Relaxed structures from a DFT study of acetic acid adsorbed on β-Si3N4(0001) with 6.0 NH2 and 6.0 NH per nm²

They can include metastable forms and reference structures, such as a clean host or a free molecule. Learned potentials proposed many of the starting structures, and made any amorphous part.

A slab (C2H49N69O2Si45), relaxed in r2SCAN+rVV10 with the first 60 atoms held:
167
Lattice="13.1581 0 0 -6.5791 11.3953 0 0 0 30" pbc="T T F"
H 10.907 0.976 5
H 6.859 1.361 5
H 1.971 1.461 5
H 4.328 4.775 5
H 0.28 5.159 5
H 8.55 5.26 5
H -2.251 8.573 5
H 6.859 8.957 5
H 1.971 9.058 5
H 4.546 1.866 5.36
H -0.657 2.727 5.36
H 9.268 3.005 5.359
H -2.033 5.664 5.36
H 5.922 6.525 5.36
H 2.689 6.803 5.359
H 4.546 9.463 5.36
H -0.657 10.323 5.36
H -3.89 10.602 5.359
N 8.772 0 6.197
Si 10.487 0.212 6.197
Si 7.731 1.379 6.197
Si 1.52 2.207 6.197
N -0.203 2.392 6.197
N 4.609 2.426 6.197
N 8.752 2.779 6.197
N 2.193 3.798 6.197
Si 3.908 4.011 6.197
Si 1.152 5.177 6.197
Si 8.099 6.006 6.197
N -1.97 6.225 6.197
N 6.376 6.191 6.197
N 2.173 6.577 6.197
N -4.386 7.597 6.197
Si -2.672 7.809 6.197
Si 7.731 8.975 6.197
Si 1.52 9.804 6.197
N -0.203 9.989 6.197
N 4.609 10.023 6.197
N -4.406 10.375 6.197
N 4.386 0 7.649
N 10.985 1.02 7.649
N 1.97 1.372 7.649
N 6.782 1.406 7.649
Si 5.059 1.591 7.649
Si -1.152 2.42 7.649
Si 9.251 3.586 7.649
N -2.193 3.799 7.649
N 4.406 4.818 7.649
N 0.203 5.205 7.649
N 8.549 5.171 7.649
Si -1.52 5.389 7.649
Si 5.427 6.218 7.649
Si 2.672 7.384 7.649
N 4.386 7.597 7.649
N -2.173 8.617 7.649
N 1.97 8.969 7.649
N 6.782 9.003 7.649
Si 5.059 9.188 7.649
Si -1.152 10.017 7.649
Si -3.908 11.183 7.649
Si 10.494 0.2 9.103
Si 7.741 1.388 9.099
Si 1.504 2.207 9.1
N -0.22 2.389 9.097
N 4.615 2.414 9.095
N 8.759 2.793 9.095
N 2.191 3.797 9.126
Si 3.91 4.002 9.103
Si 1.158 5.189 9.102
Si 8.084 6.006 9.103
N -1.963 6.211 9.095
N 6.359 6.19 9.097
N 2.182 6.59 9.094
N -4.387 7.597 9.13
Si -2.666 7.796 9.101
Si 7.737 8.988 9.103
Si 1.507 9.804 9.101
N -0.218 9.988 9.095
N 4.619 10.011 9.096
N -4.396 10.389 9.095
N 2.195 11.394 9.127
Si 5.081 1.586 10.548
N 10.984 1.003 10.558
N 1.952 1.373 10.557
N 6.798 1.409 10.552
Si -1.167 2.406 10.559
Si 9.245 3.603 10.556
N 10.964 3.797 10.65
N 4.403 4.805 10.557
N 0.215 5.217 10.554
N 8.531 5.176 10.557
Si -1.503 5.383 10.556
Si 5.414 6.205 10.56
Si 2.67 7.4 10.556
N -2.171 8.599 10.556
N 1.953 8.973 10.555
N 6.797 9.023 10.559
Si 5.075 9.187 10.56
Si -1.161 10.001 10.555
Si -3.908 11.197 10.555
N 4.39 0 10.653
N 4.389 7.599 10.65
N -0.161 2.406 11.942
N 4.586 2.472 11.923
N 8.745 2.73 11.938
N -2.013 6.25 11.938
N 6.417 6.207 11.945
N 2.173 6.526 11.934
N -0.157 10.01 11.938
N 4.565 10.056 11.94
N -4.384 10.316 11.947
Si 10.475 0.232 12.028
Si 7.726 1.362 12.013
Si 1.531 2.227 12.007
Si 3.895 4.034 12.028
Si 1.14 5.166 12.021
Si 8.114 6.005 12.023
Si -2.682 7.816 12.016
Si 7.722 8.959 12.023
Si 1.54 9.801 12.02
N 2.192 3.801 12.158
N 8.77 7.596 12.181
N 2.187 11.392 12.178
H 9.504 2.677 12.618
H -0.509 3.056 12.647
H -2.41 5.617 12.631
H 2.919 6.492 12.628
H 6.07 6.871 12.636
H 4.163 9.423 12.63
H -3.589 10.191 12.577
H -0.511 10.668 12.629
H 4.463 1.853 12.713
H 1.938 0.365 13.361
N 10.873 1.138 13.437
N 6.733 1.319 13.44
N 0.161 5.104 13.437
N 8.683 5.18 13.432
N -2.246 8.728 13.422
N 6.724 8.897 13.43
N 2.099 8.974 13.428
N 1.917 1.375 13.491
N 4.3 4.892 13.46
H 8.38 4.227 13.569
H -0.48 5.871 13.58
H 1.79 8.026 13.582
H -1.262 8.909 13.565
H 6.07 9.654 13.57
H 11.831 1.359 13.664
H 6.24 2.172 13.668
H 5.261 5.114 13.667
H 2.753 1.684 13.971
H 10.374 0.86 14.27
H 7.238 0.991 14.253
H 3.762 4.654 14.283
H 0.703 4.904 14.271
H 8.615 5.716 14.286
H -2.686 8.408 14.274
H 7.223 8.686 14.283
H 2.087 9.515 14.281
H 0.879 1.719 14.62
O 0.172 1.98 15.345
O 1.642 3.627 15.748
C 0.559 3.095 15.939
H -1.263 4.126 16.204
C -0.497 3.671 16.839
H -0.981 2.889 17.422
H -0.069 4.431 17.487

A slab (C2H49N69O2Si45), relaxed in r2SCAN+rVV10 with the first 60 atoms held:
167
Lattice="13.1581 0 0 -6.5791 11.3953 0 0 0 30" pbc="T T F"
H 10.907 0.976 5
H 6.859 1.361 5
H 1.971 1.461 5
H 4.328 4.775 5
H 0.28 5.159 5
H 8.55 5.26 5
H -2.251 8.573 5
H 6.859 8.957 5
H 1.971 9.058 5
H 4.546 1.866 5.36
H -0.657 2.727 5.36
H 9.268 3.005 5.359
H -2.033 5.664 5.36
H 5.922 6.525 5.36
H 2.689 6.803 5.359
H 4.546 9.463 5.36
H -0.657 10.323 5.36
H -3.89 10.602 5.359
N 8.772 0 6.197
Si 10.487 0.212 6.197
Si 7.731 1.379 6.197
Si 1.52 2.207 6.197
N -0.203 2.392 6.197
N 4.609 2.426 6.197
N 8.752 2.779 6.197
N 2.193 3.798 6.197
Si 3.908 4.011 6.197
Si 1.152 5.177 6.197
Si 8.099 6.006 6.197
N -1.97 6.225 6.197
N 6.376 6.191 6.197
N 2.173 6.577 6.197
N -4.386 7.597 6.197
Si -2.672 7.809 6.197
Si 7.731 8.975 6.197
Si 1.52 9.804 6.197
N -0.203 9.989 6.197
N 4.609 10.023 6.197
N -4.406 10.375 6.197
N 4.386 0 7.649
N 10.985 1.02 7.649
N 1.97 1.372 7.649
N 6.782 1.406 7.649
Si 5.059 1.591 7.649
Si -1.152 2.42 7.649
Si 9.251 3.586 7.649
N -2.193 3.799 7.649
N 4.406 4.818 7.649
N 0.203 5.205 7.649
N 8.549 5.171 7.649
Si -1.52 5.389 7.649
Si 5.427 6.218 7.649
Si 2.672 7.384 7.649
N 4.386 7.597 7.649
N -2.173 8.617 7.649
N 1.97 8.969 7.649
N 6.782 9.003 7.649
Si 5.059 9.188 7.649
Si -1.152 10.017 7.649
Si -3.908 11.183 7.649
N 8.773 0 9.13
Si 10.493 0.201 9.103
Si 7.739 1.391 9.102
Si 1.505 2.208 9.102
N -0.22 2.39 9.096
N 4.619 2.414 9.095
N 8.761 2.792 9.095
N 2.192 3.797 9.128
Si 3.912 3.998 9.102
Si 1.158 5.188 9.101
Si 8.087 6.007 9.102
N -1.962 6.212 9.094
N 6.361 6.192 9.096
N 2.18 6.59 9.094
N -4.387 7.599 9.128
Si -2.664 7.798 9.103
Si 7.738 8.987 9.1
Si 1.506 9.805 9.102
N -0.218 9.988 9.095
N 4.617 10.009 9.096
N -4.4 10.39 9.095
N 4.392 0.002 10.645
N 10.993 0.999 10.559
N 1.954 1.376 10.555
N 6.798 1.418 10.556
Si 5.08 1.589 10.556
Si -1.163 2.408 10.559
Si 9.245 3.604 10.558
N 4.404 4.801 10.555
N 0.215 5.216 10.554
N 8.535 5.178 10.554
Si -1.504 5.386 10.556
Si 5.414 6.201 10.554
Si 2.663 7.399 10.556
N -2.168 8.6 10.557
N 1.954 8.974 10.556
N 6.79 9.017 10.56
Si 5.068 9.181 10.557
Si -1.162 10.003 10.557
Si -3.904 11.203 10.551
N -2.193 3.798 10.651
N 4.384 7.593 10.654
N -0.155 2.417 11.94
N 4.571 2.456 11.938
N 8.751 2.726 11.938
N 6.428 6.197 11.93
N -2.007 6.255 11.938
N 2.167 6.525 11.938
N -0.161 10.006 11.943
N 4.56 10.04 11.948
N -4.385 10.32 11.932
Si 10.475 0.225 12.021
Si 7.724 1.363 12.021
Si 1.541 2.209 12.019
Si 3.899 4.024 12.023
Si 1.141 5.16 12.018
Si 8.124 6.003 12.025
Si -2.678 7.825 12.024
Si 7.744 8.96 11.999
Si 1.533 9.803 12.021
N 2.192 3.8 12.179
N -4.387 7.596 12.162
N 2.192 11.392 12.182
H 4.163 1.825 12.626
H 9.502 2.691 12.626
H -0.492 3.098 12.62
H -2.422 5.622 12.622
H 2.924 6.483 12.619
H 4.1 9.411 12.609
H -3.617 10.258 12.601
H -0.507 10.672 12.633
H 6.001 6.695 12.7
N 10.919 1.124 13.428
N 6.725 1.29 13.43
N 2.111 1.38 13.422
N 4.313 4.92 13.435
N 0.143 5.084 13.427
N 8.704 5.197 13.427
N -2.282 8.717 13.446
N 2.108 8.973 13.425
H 6.08 9.779 13.4
N 6.793 9.055 13.483
H 1.826 0.421 13.553
H 11.897 1.344 13.556
H 6.064 2.039 13.575
H 8.419 4.251 13.623
H -0.521 5.831 13.575
H 1.793 8.025 13.568
H -1.312 8.912 13.641
H 5.27 5.12 13.681
H 7.44 9.31 14.229
H 10.495 0.802 14.287
H 7.215 1.055 14.282
H 2.064 1.907 14.282
H 3.761 4.724 14.257
H 0.63 4.848 14.279
H 8.814 5.767 14.254
H -2.783 8.419 14.274
H 2.063 9.511 14.279
H 6.311 7.85 14.39
O 6.095 7.074 15.055
O 8.201 7.475 15.723
C 7.165 6.835 15.795
H 6.874 4.757 16.119
C 6.976 5.665 16.719
H 6.054 5.778 17.288
H 7.828 5.569 17.387

A slab (C2H49N69O2Si45), relaxed in r2SCAN+rVV10 with the first 60 atoms held:
167
Lattice="13.1581 0 0 -6.5791 11.3953 0 0 0 30" pbc="T T F"
H 10.907 0.976 5
H 6.859 1.361 5
H 1.971 1.461 5
H 4.328 4.775 5
H 0.28 5.159 5
H 8.55 5.26 5
H -2.251 8.573 5
H 6.859 8.957 5
H 1.971 9.058 5
H 4.546 1.866 5.36
H -0.657 2.727 5.36
H 9.268 3.005 5.359
H -2.033 5.664 5.36
H 5.922 6.525 5.36
H 2.689 6.803 5.359
H 4.546 9.463 5.36
H -0.657 10.323 5.36
H -3.89 10.602 5.359
N 8.772 0 6.197
Si 10.487 0.212 6.197
Si 7.731 1.379 6.197
Si 1.52 2.207 6.197
N -0.203 2.392 6.197
N 4.609 2.426 6.197
N 8.752 2.779 6.197
N 2.193 3.798 6.197
Si 3.908 4.011 6.197
Si 1.152 5.177 6.197
Si 8.099 6.006 6.197
N -1.97 6.225 6.197
N 6.376 6.191 6.197
N 2.173 6.577 6.197
N -4.386 7.597 6.197
Si -2.672 7.809 6.197
Si 7.731 8.975 6.197
Si 1.52 9.804 6.197
N -0.203 9.989 6.197
N 4.609 10.023 6.197
N -4.406 10.375 6.197
N 4.386 0 7.649
N 10.985 1.02 7.649
N 1.97 1.372 7.649
N 6.782 1.406 7.649
Si 5.059 1.591 7.649
Si -1.152 2.42 7.649
Si 9.251 3.586 7.649
N -2.193 3.799 7.649
N 4.406 4.818 7.649
N 0.203 5.205 7.649
N 8.549 5.171 7.649
Si -1.52 5.389 7.649
Si 5.427 6.218 7.649
Si 2.672 7.384 7.649
N 4.386 7.597 7.649
N -2.173 8.617 7.649
N 1.97 8.969 7.649
N 6.782 9.003 7.649
Si 5.059 9.188 7.649
Si -1.152 10.017 7.649
Si -3.908 11.183 7.649
Si 10.494 0.2 9.103
Si 7.742 1.388 9.099
Si 1.505 2.208 9.1
N -0.22 2.389 9.097
N 4.615 2.414 9.096
N 8.759 2.793 9.095
N 2.191 3.797 9.125
Si 3.91 4.002 9.103
Si 1.159 5.189 9.102
Si 8.084 6.006 9.103
N -1.963 6.211 9.095
N 6.359 6.19 9.097
N 2.182 6.59 9.094
N -4.387 7.597 9.13
Si -2.666 7.796 9.101
Si 7.738 8.987 9.103
Si 1.508 9.804 9.102
N -0.218 9.988 9.095
N 4.619 10.01 9.096
N -4.396 10.389 9.095
N 2.195 11.394 9.127
Si 5.081 1.586 10.548
N 10.985 1.003 10.559
N 1.952 1.373 10.556
N 6.799 1.408 10.553
Si -1.167 2.406 10.559
Si 9.245 3.604 10.556
N 10.964 3.798 10.649
N 4.402 4.805 10.557
N 0.215 5.217 10.553
N 8.531 5.176 10.557
Si -1.503 5.384 10.556
Si 5.414 6.205 10.56
Si 2.67 7.4 10.556
N -2.17 8.599 10.556
N 1.953 8.973 10.555
N 6.797 9.022 10.559
Si 5.076 9.186 10.559
Si -1.161 10.001 10.555
Si -3.908 11.197 10.555
N 4.39 0 10.653
N 4.389 7.599 10.65
N -0.162 2.408 11.941
N 4.588 2.473 11.924
N 8.747 2.73 11.938
N -2.011 6.25 11.939
N 6.417 6.206 11.945
N 2.173 6.526 11.935
N -0.156 10.011 11.938
N 4.566 10.055 11.94
N -4.386 10.316 11.946
Si 10.477 0.231 12.028
Si 7.727 1.362 12.014
Si 1.531 2.228 12.005
Si 3.896 4.034 12.029
Si 1.141 5.165 12.02
Si 8.113 6.004 12.023
Si -2.682 7.816 12.016
Si 7.723 8.958 12.022
Si 1.541 9.802 12.021
N 2.194 3.8 12.152
N 8.771 7.596 12.181
N 2.189 11.393 12.181
H 9.505 2.68 12.619
H -0.506 3.064 12.643
H -2.409 5.617 12.632
H 2.919 6.49 12.628
H 6.069 6.867 12.637
H 4.162 9.421 12.629
H -3.594 10.197 12.581
H -0.511 10.668 12.63
H 4.484 1.858 12.719
H 1.893 0.366 13.364
N 10.886 1.136 13.437
N 6.735 1.321 13.442
N 0.165 5.094 13.438
N 8.683 5.18 13.431
N -2.245 8.728 13.422
N 6.725 8.896 13.43
N 2.1 8.974 13.428
N 1.907 1.377 13.49
N 4.296 4.89 13.464
H 11.847 1.36 13.642
H 8.381 4.227 13.571
H -0.477 5.857 13.592
H 1.794 8.025 13.581
H -1.262 8.908 13.565
H 6.068 9.651 13.569
H 6.251 2.178 13.675
H 5.256 5.11 13.674
H 2.767 1.655 13.947
H 10.4 0.856 14.277
H 7.24 0.988 14.253
H 3.757 4.641 14.284
H 0.714 4.89 14.266
H 8.622 5.717 14.285
H -2.686 8.407 14.274
H 7.222 8.684 14.284
H 2.087 9.514 14.282
H 0.928 1.781 14.653
O 0.297 2.062 15.44
O 1.856 3.655 15.706
C 0.796 3.136 16.022
H -0.958 4.161 16.614
C -0.1 3.687 17.096
H -0.485 2.886 17.726
H 0.433 4.424 17.689

A slab (C2H49N69O2Si45), relaxed in r2SCAN+rVV10 with the first 60 atoms held:
167
Lattice="13.1581 0 0 -6.5791 11.3953 0 0 0 30" pbc="T T F"
H 10.907 0.976 5
H 6.859 1.361 5
H 1.971 1.461 5
H 4.328 4.775 5
H 0.28 5.159 5
H 8.55 5.26 5
H -2.251 8.573 5
H 6.859 8.957 5
H 1.971 9.058 5
H 4.546 1.866 5.36
H -0.657 2.727 5.36
H 9.268 3.005 5.359
H -2.033 5.664 5.36
H 5.922 6.525 5.36
H 2.689 6.803 5.359
H 4.546 9.463 5.36
H -0.657 10.323 5.36
H -3.89 10.602 5.359
N 8.772 0 6.197
Si 10.487 0.212 6.197
Si 7.731 1.379 6.197
Si 1.52 2.207 6.197
N -0.203 2.392 6.197
N 4.609 2.426 6.197
N 8.752 2.779 6.197
N 2.193 3.798 6.197
Si 3.908 4.011 6.197
Si 1.152 5.177 6.197
Si 8.099 6.006 6.197
N -1.97 6.225 6.197
N 6.376 6.191 6.197
N 2.173 6.577 6.197
N -4.386 7.597 6.197
Si -2.672 7.809 6.197
Si 7.731 8.975 6.197
Si 1.52 9.804 6.197
N -0.203 9.989 6.197
N 4.609 10.023 6.197
N -4.406 10.375 6.197
N 4.386 0 7.649
N 10.985 1.02 7.649
N 1.97 1.372 7.649
N 6.782 1.406 7.649
Si 5.059 1.591 7.649
Si -1.152 2.42 7.649
Si 9.251 3.586 7.649
N -2.193 3.799 7.649
N 4.406 4.818 7.649
N 0.203 5.205 7.649
N 8.549 5.171 7.649
Si -1.52 5.389 7.649
Si 5.427 6.218 7.649
Si 2.672 7.384 7.649
N 4.386 7.597 7.649
N -2.173 8.617 7.649
N 1.97 8.969 7.649
N 6.782 9.003 7.649
Si 5.059 9.188 7.649
Si -1.152 10.017 7.649
Si -3.908 11.183 7.649
N 8.772 0.001 9.129
Si 10.493 0.201 9.102
Si 7.739 1.391 9.101
Si 1.505 2.207 9.102
N -0.219 2.394 9.095
N 4.616 2.413 9.093
N 8.76 2.793 9.095
N 2.193 3.799 9.134
Si 3.913 3.999 9.101
Si 1.157 5.189 9.105
Si 8.085 6.006 9.104
N -1.959 6.21 9.097
N 6.358 6.189 9.097
N 2.182 6.59 9.099
N 8.771 7.595 9.127
Si -2.666 7.795 9.102
Si 7.738 8.986 9.101
Si 1.506 9.806 9.102
N -0.219 9.985 9.094
N 4.617 10.011 9.094
N -4.401 10.389 9.092
Si 5.074 1.571 10.544
N 10.988 1.006 10.555
N 1.95 1.376 10.557
N 6.793 1.42 10.553
Si -1.165 2.411 10.556
Si 9.244 3.604 10.557
N -2.194 3.801 10.649
N 4.413 4.801 10.562
N 0.22 5.218 10.564
N 8.524 5.174 10.561
Si -1.503 5.387 10.562
Si 5.416 6.214 10.558
Si 2.668 7.408 10.555
N 4.386 7.602 10.65
N -2.172 8.592 10.557
N 1.953 8.979 10.558
N 6.797 9.018 10.553
Si 5.08 9.19 10.557
Si -1.167 9.995 10.554
Si -3.915 11.195 10.553
N -2.195 11.385 10.636
N -0.159 2.424 11.939
N 4.542 2.421 11.923
N 8.751 2.725 11.937
N -2.021 6.249 11.944
N 6.408 6.218 11.948
N 2.175 6.527 11.936
N -0.163 10.012 11.934
N 4.563 10.058 11.933
N -4.406 10.325 11.935
Si 10.472 0.231 12.017
Si 7.719 1.364 12.017
Si 1.533 2.205 12.021
Si 3.894 3.995 11.998
Si 1.147 5.164 12.03
Si 8.109 6.005 12.028
Si -2.691 7.821 12.023
Si 7.722 8.964 12.023
Si 1.53 9.811 12.021
N 8.769 0.005 12.178
N 2.196 3.798 12.19
N 8.762 7.595 12.175
H 4.112 1.785 12.595
H 9.505 2.682 12.621
H -0.501 3.095 12.625
H -2.436 5.62 12.632
H 6.079 6.9 12.633
H 4.17 9.423 12.626
H -3.653 10.278 12.621
H -0.512 10.674 12.626
H 2.823 6.656 12.704
N 10.91 1.129 13.427
N 6.715 1.29 13.421
N 2.093 1.377 13.432
H 5.481 4.94 13.422
N 0.158 5.101 13.441
N 8.653 5.176 13.442
N -2.258 8.726 13.429
N 6.726 8.916 13.418
N 2.087 9.013 13.442
H 6.036 2.026 13.546
H 8.354 4.215 13.532
N 4.483 4.736 13.487
H 1.791 0.421 13.558
H 11.887 1.333 13.58
H -0.52 5.839 13.569
H -1.279 8.914 13.585
H 6.092 9.675 13.606
H 1.779 8.082 13.674
H 4.36 4.056 14.235
H 10.445 0.852 14.28
H 7.205 1.089 14.282
H 1.999 1.907 14.287
H 0.658 4.907 14.298
H 8.447 5.686 14.293
H 4.064 5.989 14.312
H -2.719 8.424 14.276
H 7.074 8.466 14.252
H 2.118 9.594 14.267
O 3.825 6.829 14.884
O 5.995 6.702 15.445
H 4.41 9.336 15.441
C 4.921 7.276 15.477
C 4.694 8.585 16.182
H 5.593 8.897 16.705
H 3.862 8.493 16.882

A slab (C2H49N69O2Si45), relaxed in r2SCAN+rVV10 with the first 60 atoms held:
167
Lattice="13.1581 0 0 -6.5791 11.3953 0 0 0 30" pbc="T T F"
H 10.907 0.976 5
H 6.859 1.361 5
H 1.971 1.461 5
H 4.328 4.775 5
H 0.28 5.159 5
H 8.55 5.26 5
H -2.251 8.573 5
H 6.859 8.957 5
H 1.971 9.058 5
H 4.546 1.866 5.36
H -0.657 2.727 5.36
H 9.268 3.005 5.359
H -2.033 5.664 5.36
H 5.922 6.525 5.36
H 2.689 6.803 5.359
H 4.546 9.463 5.36
H -0.657 10.323 5.36
H -3.89 10.602 5.359
N 8.772 0 6.197
Si 10.487 0.212 6.197
Si 7.731 1.379 6.197
Si 1.52 2.207 6.197
N -0.203 2.392 6.197
N 4.609 2.426 6.197
N 8.752 2.779 6.197
N 2.193 3.798 6.197
Si 3.908 4.011 6.197
Si 1.152 5.177 6.197
Si 8.099 6.006 6.197
N -1.97 6.225 6.197
N 6.376 6.191 6.197
N 2.173 6.577 6.197
N -4.386 7.597 6.197
Si -2.672 7.809 6.197
Si 7.731 8.975 6.197
Si 1.52 9.804 6.197
N -0.203 9.989 6.197
N 4.609 10.023 6.197
N -4.406 10.375 6.197
N 4.386 0 7.649
N 10.985 1.02 7.649
N 1.97 1.372 7.649
N 6.782 1.406 7.649
Si 5.059 1.591 7.649
Si -1.152 2.42 7.649
Si 9.251 3.586 7.649
N -2.193 3.799 7.649
N 4.406 4.818 7.649
N 0.203 5.205 7.649
N 8.549 5.171 7.649
Si -1.52 5.389 7.649
Si 5.427 6.218 7.649
Si 2.672 7.384 7.649
N 4.386 7.597 7.649
N -2.173 8.617 7.649
N 1.97 8.969 7.649
N 6.782 9.003 7.649
Si 5.059 9.188 7.649
Si -1.152 10.017 7.649
Si -3.908 11.183 7.649
N 8.771 0 9.13
Si 10.492 0.199 9.101
Si 7.737 1.391 9.105
Si 1.505 2.206 9.101
N -0.219 2.39 9.094
N 4.619 2.414 9.101
N 8.761 2.792 9.095
N 2.191 3.795 9.123
Si 3.91 3.998 9.097
Si 1.16 5.187 9.099
Si 8.086 6.006 9.102
N -1.961 6.214 9.095
N 6.361 6.186 9.091
N 2.179 6.59 9.095
N -4.386 7.597 9.133
Si -2.665 7.8 9.103
Si 7.738 8.988 9.103
Si 1.505 9.806 9.102
N -0.22 9.992 9.097
N 4.617 10.009 9.096
N -4.395 10.388 9.096
N 4.391 4.81 10.547
Si -1.499 5.384 10.549
Si 5.414 6.204 10.548
N 10.99 1.001 10.555
N 1.951 1.373 10.555
N 6.799 1.426 10.563
Si 5.08 1.6 10.572
Si -1.162 2.406 10.555
Si 9.25 3.601 10.555
N 0.218 5.212 10.553
N 8.543 5.176 10.555
Si 2.665 7.401 10.556
N 4.384 7.596 10.649
N -2.167 8.604 10.558
N 1.95 8.974 10.556
N 6.796 9.015 10.557
Si 5.076 9.181 10.557
Si -1.163 10.013 10.56
Si -3.911 11.198 10.56
N 4.387 0.01 10.662
N -2.189 3.799 10.651
N -0.159 2.416 11.937
N 8.773 2.722 11.945
N 6.441 6.22 11.899
N -2.002 6.261 11.931
N 2.164 6.525 11.937
N -0.157 10.019 11.943
N 4.57 10.047 11.942
N -4.41 10.316 11.938
Si 10.478 0.222 12.016
Si 7.724 1.366 12.031
Si 1.536 2.201 12.018
N 4.583 2.481 11.959
Si 3.887 4.031 12.003
Si 1.145 5.156 12.016
Si 8.12 6.014 12.016
Si -2.675 7.832 12.023
Si 7.72 8.95 12.023
Si 1.538 9.806 12.021
N 2.188 3.791 12.164
N -4.375 7.597 12.191
N 2.195 11.394 12.175
H 9.564 2.606 12.581
H -0.502 3.086 12.624
H 6.047 6.777 12.648
H 4.15 9.415 12.623
H -3.66 10.287 12.627
H -0.499 10.696 12.625
H 4.233 1.845 12.673
H -2.307 5.619 12.654
H 2.882 6.537 12.656
O 4.319 5.005 13.26
N 10.912 1.134 13.421
N 6.741 1.302 13.448
N 2.077 1.366 13.428
H 8.611 4.176 13.449
N 0.151 5.097 13.436
N -2.232 8.717 13.435
N 6.725 8.878 13.442
N 2.106 8.982 13.429
N 8.493 5.18 13.483
H 1.75 0.418 13.551
H 11.892 1.329 13.564
H -0.436 5.903 13.601
H 1.789 8.041 13.607
H -1.26 8.939 13.587
H 6.073 9.638 13.576
H 6.249 2.152 13.703
H 6.674 4.692 14.159
H 9.087 5.621 14.166
H 10.466 0.827 14.274
H 7.259 0.971 14.252
H 1.997 1.898 14.283
H 0.671 4.863 14.271
H -2.703 8.454 14.289
H 7.25 8.695 14.287
H 2.111 9.534 14.275
O 5.999 4.124 14.588
C 4.745 4.766 14.575
H 5.229 6.743 14.61
H 3.876 2.831 14.911
N 4.741 6.076 15.201
C 3.808 3.835 15.329
H 2.787 4.205 15.254
H 5.241 6.019 16.081
H 4.101 3.794 16.379
